Relaxed structures from a DFT study of Ge on Ga's site at the coherent twin boundary on (111) in GaSb (F-43m)

They can include metastable forms and reference structures, such as a clean host or a free molecule. Learned potentials proposed many of the starting structures, and made any amorphous part.

A guest at one site (Ga119GeSb120, charge +1), relaxed in r2SCAN:
240
Lattice="13.009 -7.5107 0 0 15.0215 0 0 0 35.4334" pbc="T T T"
Sb 6.503 -3.755 2.636
Sb 10.84 -3.755 2.635
Sb 0 0 2.635
Sb 4.337 0 2.636
Sb 8.672 0 2.64
Sb 2.169 3.756 2.635
Sb 6.505 3.756 2.636
Sb 10.84 3.754 2.635
Sb 0 7.51 2.636
Sb 4.336 7.511 2.641
Sb 8.672 7.511 2.635
Sb 2.168 11.265 2.636
Ga 8.672 -5.007 3.515
Ga 2.169 -1.252 3.513
Ga 6.504 -1.252 3.519
Ga 10.842 -1.252 3.519
Ga 0 2.504 3.512
Ga 4.337 2.504 3.515
Ga 8.673 2.505 3.519
Ga 2.167 6.258 3.519
Ga 6.506 6.259 3.519
Ga 10.84 6.259 3.512
Ga 0 10.014 3.515
Ga 4.336 10.016 3.519
Sb 8.67 -5.006 6.171
Sb 2.168 -1.252 6.169
Sb 6.502 -1.252 6.176
Sb 10.841 -1.254 6.176
Sb -0.001 2.503 6.169
Sb 4.338 2.505 6.171
Sb 8.673 2.505 6.176
Sb 2.167 6.257 6.176
Sb 6.506 6.259 6.176
Sb 10.84 6.259 6.169
Sb -0.001 10.011 6.171
Sb 4.335 10.016 6.176
Ga 10.84 -6.258 7.047
Ga 2.169 1.252 7.047
Ga 0 12.517 7.047
Ga 4.332 -2.501 7.063
Ga 8.672 -2.503 7.058
Ga 6.506 1.253 7.058
Ga 10.841 1.25 7.058
Ga 0 5.003 7.063
Ga 4.338 5.008 7.058
Ga 8.677 5.01 7.063
Ga 2.168 8.761 7.058
Ga 6.503 8.763 7.058
Sb 10.83 -6.254 9.725
Sb 4.332 -2.502 9.745
Sb 8.668 -2.502 9.734
Sb 10.84 1.247 9.734
Sb 2.177 1.257 9.725
Sb 6.507 1.254 9.734
Sb -0.001 5.003 9.745
Sb 4.339 5.009 9.734
Sb 8.675 5.008 9.745
Sb 2.167 8.757 9.734
Sb 6.5 8.764 9.734
Sb -0.001 12.506 9.725
Ga 13.007 -5.026 10.598
Ga 10.836 -1.256 10.624
Ga 6.501 -1.248 10.624
Ga 4.343 2.507 10.619
Ga 8.676 2.501 10.624
Ga 13.008 2.493 10.619
Ga 2.17 6.254 10.624
Ga 6.504 6.263 10.624
Ga 10.855 6.267 10.598
Ga 4.33 10.012 10.624
Ga 8.663 10.018 10.619
Ga 2.151 13.778 10.598
Sb 8.66 -5 13.272
Sb 2.186 -1.262 13.272
Sb 10.842 -1.259 13.277
Sb 6.498 -1.25 13.277
Sb 0 2.524 13.272
Sb 4.349 2.511 13.272
Sb 8.678 2.508 13.277
Sb 10.823 6.249 13.272
Sb 2.167 6.252 13.277
Sb 6.511 6.261 13.277
Sb 0 9.999 13.272
Sb 4.331 10.019 13.277
Ga 6.494 -3.75 14.174
Ga 10.811 -3.757 14.185
Ge -0.001 0 14.166
Ga 4.348 0.025 14.185
Ga 8.672 0 14.172
Ga 10.856 3.731 14.185
Ga 2.196 3.753 14.185
Ga 6.514 3.761 14.174
Ga -0.001 7.499 14.174
Ga 4.336 7.51 14.172
Ga 8.659 7.536 14.185
Ga 2.152 11.241 14.185
Sb 6.505 -3.756 16.824
Sb 10.839 -3.744 16.83
Sb 0 0 16.842
Sb 4.347 -0.004 16.831
Sb 8.673 0 16.824
Sb 10.832 3.748 16.83
Sb 2.17 3.766 16.83
Sb 6.504 3.755 16.824
Sb 0 7.511 16.824
Sb 4.336 7.511 16.824
Sb 8.662 7.507 16.83
Sb 2.177 11.258 16.831
Ga 10.814 -6.244 17.704
Ga 4.341 -2.507 17.719
Ga 8.665 -2.499 17.717
Ga 10.84 1.243 17.717
Ga 2.195 1.267 17.705
Ga 6.512 1.255 17.717
Ga -0.001 5.013 17.719
Ga 4.343 5.012 17.717
Ga 8.667 5.004 17.719
Ga 2.168 8.753 17.717
Ga 6.496 8.766 17.717
Ga 0 12.486 17.704
Sb 10.847 -6.263 20.359
Sb 4.338 -2.505 20.368
Sb 8.673 -2.503 20.366
Sb 2.162 1.248 20.359
Sb 6.505 1.251 20.366
Sb 10.84 1.252 20.366
Sb 0 5.009 20.368
Sb 4.336 5.008 20.366
Sb 8.671 5.006 20.368
Sb 2.169 8.762 20.366
Sb 6.504 8.762 20.366
Sb 0 12.525 20.359
Ga 8.673 -5.008 21.244
Ga 2.17 -1.254 21.25
Ga -0.001 2.506 21.25
Ga 4.335 2.502 21.244
Ga 10.838 6.257 21.25
Ga 0 10.015 21.244
Ga 6.505 -1.252 21.253
Ga 10.84 -1.251 21.253
Ga 8.672 2.502 21.253
Ga 2.168 6.259 21.253
Ga 6.503 6.259 21.253
Ga 4.336 10.013 21.253
Sb 8.676 -5.009 23.895
Sb 2.168 -1.251 23.899
Sb 6.505 -1.252 23.901
Sb 10.841 -1.252 23.901
Sb 0 2.503 23.899
Sb 4.334 2.502 23.895
Sb 8.673 2.503 23.901
Sb 2.168 6.259 23.901
Sb 6.504 6.259 23.901
Sb 10.842 6.259 23.899
Sb 0 10.018 23.895
Sb 4.337 10.014 23.901
Ga 6.506 -3.757 24.786
Ga 10.841 -3.756 24.788
Ga 0 0 24.789
Ga 4.336 -0.001 24.788
Ga 8.672 0 24.79
Ga 2.168 3.755 24.788
Ga 6.502 3.754 24.786
Ga 10.84 3.755 24.788
Ga 0 7.513 24.786
Ga 4.336 7.51 24.79
Ga 8.673 7.51 24.788
Ga 2.168 11.266 24.788
Sb 6.506 -3.756 27.456
Sb 10.842 -3.755 27.457
Sb 0.001 0 27.458
Sb 4.337 0 27.457
Sb 8.673 0 27.458
Sb 2.169 3.755 27.457
Sb 6.504 3.755 27.456
Sb 10.842 3.756 27.457
Sb 0.001 7.512 27.456
Sb 4.337 7.511 27.458
Sb 8.674 7.511 27.457
Sb 2.169 11.267 27.457
Ga 8.674 -5.007 28.345
Ga 2.169 -1.251 28.345
Ga 6.506 -1.252 28.344
Ga 10.843 -1.251 28.344
Ga 0.001 2.504 28.344
Ga 4.337 2.504 28.345
Ga 8.674 2.505 28.344
Ga 2.169 6.26 28.344
Ga 6.506 6.259 28.344
Ga 10.842 6.26 28.344
Ga 0.001 10.015 28.345
Ga 4.338 10.015 28.344
Sb 8.672 -5.007 30.996
Sb 2.168 -1.252 30.995
Sb 6.504 -1.252 30.995
Sb 10.841 -1.252 30.995
Sb 0 2.503 30.995
Sb 4.336 2.504 30.996
Sb 8.672 2.504 30.995
Sb 2.168 6.259 30.995
Sb 6.504 6.259 30.995
Sb 10.841 6.259 30.995
Sb 0 10.014 30.996
Sb 4.336 10.014 30.995
Ga 10.841 -6.259 31.876
Ga 4.337 -2.503 31.877
Ga 8.673 -2.503 31.877
Ga 2.169 1.252 31.877
Ga 6.505 1.252 31.877
Ga 10.841 1.252 31.877
Ga 0 5.007 31.876
Ga 4.337 5.008 31.877
Ga 8.673 5.007 31.876
Ga 2.169 8.762 31.877
Ga 6.504 8.763 31.877
Ga 0 12.518 31.877
Sb 10.84 -6.259 34.531
Sb 4.336 -2.504 34.532
Sb 8.672 -2.503 34.532
Sb 2.168 1.252 34.532
Sb 6.505 1.252 34.532
Sb 10.84 1.251 34.532
Sb 0 5.007 34.531
Sb 4.336 5.008 34.532
Sb 8.673 5.007 34.531
Sb 2.168 8.762 34.532
Sb 6.504 8.762 34.532
Sb 0 12.518 34.532
Ga 6.505 -3.755 35.413
Ga 10.841 -3.755 35.412
Ga 0 0 35.412
Ga 4.337 0 35.412
Ga 8.673 0 35.416
Ga 2.169 3.756 35.412
Ga 6.505 3.756 35.413
Ga 10.841 3.755 35.412
Ga 0 7.511 35.413
Ga 4.337 7.511 35.416
Ga 8.673 7.511 35.412
Ga 2.169 11.266 35.412

A guest at one site (Ga119GeSb120, charge +1), relaxed in r2SCAN:
240
Lattice="13.009 -7.5107 0 0 15.0215 0 0 0 35.4334" pbc="T T T"
Ga 10.857 -3.73 0.007
Ga 4.349 -0.025 0.007
Ga 2.153 3.78 0.007
Ga 10.813 3.758 0.008
Ga 8.66 7.486 0.008
Ga 2.197 11.268 0.007
Sb 6.504 -3.755 2.647
Sb 8.672 0 2.646
Sb 6.504 3.756 2.647
Sb 0 7.511 2.647
Sb 4.336 7.511 2.646
Sb 10.832 -3.747 2.653
Sb -0.001 0 2.666
Sb 4.346 0.004 2.653
Sb 10.838 3.744 2.653
Sb 2.176 3.763 2.653
Sb 8.661 7.515 2.653
Sb 2.17 11.255 2.653
Ga 8.668 -5.003 3.541
Ga 2.195 -1.267 3.527
Ga 6.512 -1.255 3.539
Ga 10.84 -1.242 3.539
Ga 0 2.536 3.527
Ga 4.342 2.507 3.541
Ga 8.665 2.499 3.539
Ga 10.813 6.244 3.527
Ga 2.169 6.268 3.539
Ga 6.497 6.256 3.539
Ga 0 10.009 3.541
Ga 4.344 10.01 3.539
Sb 8.671 -5.006 6.188
Sb 6.505 -1.251 6.186
Sb 10.839 -1.252 6.186
Sb 2.161 -1.248 6.179
Sb 0 2.496 6.179
Sb 4.338 2.505 6.188
Sb 8.673 2.503 6.187
Sb 2.169 6.259 6.186
Sb 6.504 6.26 6.187
Sb 10.847 6.263 6.179
Sb 0 10.012 6.188
Sb 4.335 10.013 6.186
Ga 10.839 -6.257 7.075
Ga 4.335 -2.502 7.069
Ga 8.672 -2.502 7.078
Ga 2.171 1.254 7.074
Ga 6.506 1.253 7.078
Ga 10.841 1.251 7.078
Ga 0 5.006 7.069
Ga 4.337 5.008 7.078
Ga 8.674 5.008 7.069
Ga 2.169 8.762 7.078
Ga 6.504 8.763 7.078
Ga 0 12.515 7.075
Sb 10.841 -6.26 9.743
Sb 4.333 -2.503 9.739
Sb 8.672 -2.504 9.745
Sb 2.167 1.251 9.743
Sb 6.504 1.252 9.745
Sb 10.84 1.251 9.745
Sb -0.001 5.004 9.739
Sb 4.336 5.007 9.745
Sb 8.675 5.008 9.739
Sb 2.167 8.762 9.745
Sb 6.504 8.763 9.745
Sb -0.001 12.518 9.743
Ga 8.672 -5.008 10.631
Ga 2.167 -1.252 10.631
Ga 6.502 -1.253 10.63
Ga 10.841 -1.254 10.63
Ga -0.001 2.502 10.631
Ga 4.335 2.503 10.631
Ga 8.672 2.504 10.63
Ga 2.166 6.257 10.63
Ga 6.505 6.258 10.63
Ga 10.84 6.258 10.631
Ga -0.001 10.014 10.631
Ga 4.335 10.015 10.63
Sb 8.674 -5.008 13.281
Sb 2.169 -1.252 13.281
Sb 6.504 -1.252 13.28
Sb 10.842 -1.252 13.28
Sb 0 2.503 13.281
Sb 4.336 2.503 13.281
Sb 8.673 2.504 13.28
Sb 2.168 6.258 13.28
Sb 6.506 6.258 13.28
Sb 10.841 6.259 13.281
Sb 0 10.015 13.281
Sb 4.337 10.015 13.28
Ga 6.505 -3.756 14.163
Ga 10.841 -3.756 14.164
Ga 0 0 14.163
Ga 4.336 0 14.163
Ga 8.673 0 14.161
Ga 2.168 3.755 14.163
Ga 6.504 3.755 14.163
Ga 10.841 3.755 14.164
Ga 0 7.511 14.163
Ga 4.336 7.51 14.161
Ga 8.673 7.51 14.164
Ga 2.168 11.266 14.163
Sb 6.505 -3.756 16.817
Sb 10.841 -3.756 16.817
Sb 0 0 16.817
Sb 4.337 0 16.817
Sb 8.673 0 16.815
Sb 2.169 3.755 16.817
Sb 6.505 3.755 16.817
Sb 10.841 3.755 16.817
Sb 0.001 7.511 16.817
Sb 4.337 7.511 16.815
Sb 8.673 7.51 16.817
Sb 2.169 11.266 16.817
Ga 10.841 -6.26 17.699
Ga 4.337 -2.504 17.699
Ga 8.673 -2.504 17.699
Ga 2.168 1.251 17.699
Ga 6.505 1.251 17.699
Ga 10.84 1.251 17.699
Ga 0 5.007 17.699
Ga 4.336 5.007 17.699
Ga 8.672 5.006 17.699
Ga 2.169 8.762 17.699
Ga 6.504 8.762 17.699
Ga 0 12.517 17.699
Sb 10.842 -6.259 20.354
Sb 4.337 -2.504 20.354
Sb 8.674 -2.503 20.355
Sb 2.169 1.251 20.354
Sb 6.505 1.251 20.354
Sb 10.841 1.252 20.355
Sb 0.001 5.007 20.354
Sb 4.337 5.007 20.354
Sb 8.673 5.007 20.354
Sb 2.169 8.762 20.354
Sb 6.505 8.762 20.355
Sb 0.001 12.518 20.354
Ga 8.673 -5.008 21.234
Ga 2.169 -1.253 21.235
Ga 6.505 -1.253 21.236
Ga 10.841 -1.252 21.236
Ga 0 2.503 21.235
Ga 4.337 2.503 21.234
Ga 8.672 2.503 21.236
Ga 2.168 6.259 21.236
Ga 6.504 6.258 21.236
Ga 10.841 6.258 21.235
Ga 0 10.014 21.234
Ga 4.337 10.014 21.236
Sb 8.674 -5.008 23.889
Sb 2.17 -1.252 23.89
Sb 6.506 -1.253 23.891
Sb 10.842 -1.251 23.891
Sb 0.001 2.504 23.89
Sb 4.337 2.503 23.889
Sb 8.672 2.504 23.891
Sb 2.168 6.26 23.891
Sb 6.505 6.258 23.891
Sb 10.841 6.258 23.89
Sb 0.001 10.014 23.889
Sb 4.338 10.014 23.891
Ga 6.506 -3.757 24.778
Ga 10.84 -3.756 24.774
Ga 0 -0.001 24.771
Ga 4.337 0 24.774
Ga 8.673 -0.001 24.775
Ga 2.169 3.755 24.774
Ga 6.503 3.754 24.778
Ga 10.841 3.754 24.774
Ga 0 7.512 24.778
Ga 4.336 7.51 24.775
Ga 8.672 7.51 24.774
Ga 2.168 11.265 24.774
Sb 10.841 -3.753 27.45
Sb 0.001 0 27.447
Sb 4.34 0 27.45
Sb 8.674 0 27.45
Sb 2.17 3.758 27.45
Sb 10.84 3.754 27.45
Sb 4.338 7.511 27.45
Sb 2.171 11.264 27.45
Sb 6.51 -3.757 27.455
Sb 6.501 3.753 27.455
Sb 0.001 7.516 27.455
Sb 8.671 7.51 27.45
Ga 8.68 -5.01 28.34
Ga 2.171 -1.252 28.324
Ga 6.508 -1.253 28.335
Ga 10.843 -1.249 28.335
Ga 0.002 2.505 28.324
Ga 4.333 2.501 28.34
Ga 8.672 2.503 28.335
Ga 2.17 6.262 28.335
Ga 6.504 6.258 28.335
Ga 10.842 6.259 28.324
Ga 0.002 10.021 28.34
Ga 4.341 10.014 28.335
Sb 8.675 -5.008 31.001
Sb 2.178 -1.257 30.981
Sb 6.509 -1.254 30.99
Sb 10.841 -1.247 30.99
Sb 0 2.515 30.981
Sb 4.334 2.502 31.001
Sb 8.669 2.501 30.99
Sb 2.169 6.263 30.99
Sb 6.501 6.257 30.99
Sb 10.831 6.254 30.981
Sb 0 10.017 31.001
Sb 4.34 10.012 30.99
Ga 10.857 -6.267 31.85
Ga 2.154 1.244 31.849
Ga 0.001 12.536 31.849
Ga 4.345 -2.508 31.87
Ga 8.678 -2.502 31.876
Ga 6.504 1.248 31.876
Ga 10.838 1.256 31.876
Ga 0.001 5.017 31.87
Ga 4.332 5.009 31.876
Ga 8.665 5.003 31.871
Ga 2.172 8.766 31.876
Ga 6.506 8.759 31.876
Sb 10.824 -6.248 34.527
Sb 4.349 -2.511 34.527
Sb 8.677 -2.508 34.532
Sb 2.185 1.262 34.527
Sb 6.497 1.25 34.532
Sb 10.842 1.259 34.532
Sb 0 5.022 34.527
Sb 4.331 5.003 34.531
Sb 8.66 5 34.527
Sb 2.166 8.769 34.531
Sb 6.511 8.761 34.532
Sb 0 12.498 34.527
Ga 6.514 -3.76 35.43
Ge 0 0.001 35.423
Ga 8.673 0.001 35.428
Ga 6.495 3.751 35.43
Ga 0 7.523 35.43
Ga 4.337 7.511 35.428
